Relaxed structures from a DFT study of a free-standing (100) film of 8 cation layers cut from tetragonal (P42/nmc) ZrO2; indexed on a 3.6 × 3.6 × 5.2 Å cell, with 1 × (O replaced by NH) on each face per 37 Å² cell

They can include metastable forms, forms that only their symmetry keeps from distorting, and reference structures, such as a clean host or a free molecule. Many lattices were held, and may come from another functional. Learned potentials proposed many of the starting structures, and made any amorphous part.

A film (2 H, 2 N, 30 O and 16 Zr atoms), relaxed in r2SCAN+rVV10:
50
Lattice="5.2038 0 0 0 7.1895 0 0 0 28.2" pbc="T T F"
H 4.227 1.836 6.988
O 3.26 1.828 7.075
O 1.052 5.324 7.563
O 3.492 5.39 7.818
O 0.951 1.849 7.876
Zr 2.249 3.608 7.997
Zr 2.199 7.134 8.003
Zr 4.935 5.408 9.257
O 3.674 0.224 9.46
O 3.632 3.339 9.458
N 1.066 7.015 9.647
O 1.062 3.752 9.693
Zr 0.059 1.736 9.767
O 4.155 5.329 11.215
O 1.526 1.79 11.289
Zr 2.613 3.635 11.446
Zr 2.607 7.17 11.372
O 4.089 1.823 11.518
O 1.653 5.406 11.733
O 1.087 3.502 13.13
O 3.688 7.057 13.147
O 3.717 3.708 13.235
Zr 0.007 5.419 13.159
O 1.103 0.075 13.275
Zr 0.003 1.773 13.252
Zr 2.6 3.612 14.949
O 1.5 5.31 14.926
O 4.09 1.677 14.966
Zr 2.596 7.156 15.042
O 1.516 1.883 15.07
O 4.119 5.517 15.053
O 0.951 7.169 16.467
O 3.72 3.562 16.682
Zr 5.194 1.751 16.755
Zr 5.201 5.405 16.827
O 1.078 3.595 16.912
O 3.652 0.057 16.985
Zr 2.546 3.65 18.434
O 1.542 1.633 18.507
N 1.538 5.56 18.552
O 4.177 2.046 18.742
O 4.135 5.161 18.739
Zr 2.874 7.167 18.942
Zr 0.356 1.776 20.203
Zr 0.406 5.44 20.197
O 1.654 3.536 20.324
O 4.317 7.184 20.381
O 1.554 0.061 20.637
O 4.549 3.556 21.124
H 3.582 3.548 21.212

A film (2 H, 2 N, 30 O and 16 Zr atoms), relaxed in r2SCAN+rVV10:
50
Lattice="5.2038 0 0 0 7.1895 0 0 0 28.9" pbc="T T F"
H 3.598 5.391 7.005
N 2.926 5.39 7.77
O 0.42 1.795 7.884
O 2.87 1.795 8.006
O 0.436 5.389 7.987
Zr 1.563 0.014 8.279
Zr 1.563 3.576 8.279
Zr 4.231 1.796 9.485
Zr 4.225 5.39 9.507
O 0.131 0.02 9.742
O 0.132 3.57 9.743
O 2.794 3.656 9.864
O 2.793 7.125 9.865
O 3.758 1.796 11.601
O 3.757 5.389 11.644
O 1.233 1.794 11.746
O 1.222 5.392 11.745
Zr 2.253 3.597 11.934
Zr 2.253 7.183 11.934
Zr 4.954 1.797 13.277
Zr 4.961 5.389 13.293
O 0.795 0 13.492
O 0.79 3.591 13.483
O 3.469 0.011 13.561
O 3.461 3.581 13.564
O 4.342 1.808 15.335
O 4.334 5.378 15.338
O 1.811 1.798 15.417
O 1.805 5.389 15.407
Zr 2.843 0 15.606
Zr 2.85 3.592 15.623
Zr 0.347 1.792 16.965
Zr 0.347 5.395 16.965
O 1.368 3.595 17.154
O 1.379 7.187 17.154
O 4.047 0 17.256
O 4.046 3.593 17.299
O 5.011 1.734 19.036
O 5.012 5.453 19.035
O 2.47 1.82 19.157
O 2.471 5.368 19.158
Zr 3.575 3.593 19.415
Zr 3.581 7.189 19.393
Zr 1.039 1.813 20.621
Zr 1.039 5.375 20.621
O 2.166 -0.001 20.913
O 4.936 3.594 20.895
O 2.182 3.594 21.016
N 4.88 7.188 21.13
H 4.208 7.188 21.895

A film (2 H, 2 N, 30 O and 16 Zr atoms), relaxed in r2SCAN+rVV10:
50
Lattice="5.2038 0 0 0 7.1895 0 0 0 28.9" pbc="T T F"
H 3.59 1.794 6.998
N 2.919 1.795 7.763
O 0.412 5.389 7.876
O 0.429 1.795 7.979
O 2.861 5.39 7.997
Zr 1.556 3.608 8.273
Zr 1.555 7.171 8.273
Zr 4.218 1.795 9.499
Zr 4.224 5.39 9.475
O 0.123 3.615 9.734
O 0.123 7.164 9.734
O 2.787 0.06 9.859
O 2.787 3.531 9.859
O 3.758 1.796 11.638
O 3.759 5.389 11.596
O 1.225 1.794 11.739
O 1.236 5.392 11.738
Zr 2.26 0.002 11.934
Zr 2.26 3.588 11.934
Zr 4.969 1.796 13.283
Zr 4.962 5.389 13.267
O 0.798 3.594 13.475
O 0.804 7.186 13.485
O 3.474 3.606 13.564
O 3.482 7.176 13.56
O 4.379 1.808 15.34
O 4.387 5.378 15.336
O 1.853 1.798 15.414
O 1.858 5.389 15.423
Zr 2.901 3.595 15.634
Zr 2.893 7.188 15.617
Zr 0.4 1.792 16.966
Zr 0.399 5.395 16.965
O 1.435 0 17.162
O 1.424 3.592 17.162
O 4.106 3.595 17.304
O 4.106 7.188 17.261
O 5.079 1.735 19.04
O 5.079 5.453 19.041
O 2.539 1.82 19.167
O 2.539 5.369 19.167
Zr 3.648 -0.001 19.401
Zr 3.641 3.594 19.425
Zr 1.105 1.813 20.627
Zr 1.105 5.375 20.627
O 2.231 0 20.92
O 5.002 3.594 20.903
O 2.247 3.595 21.024
N 4.945 0 21.138
H 4.274 0 21.902
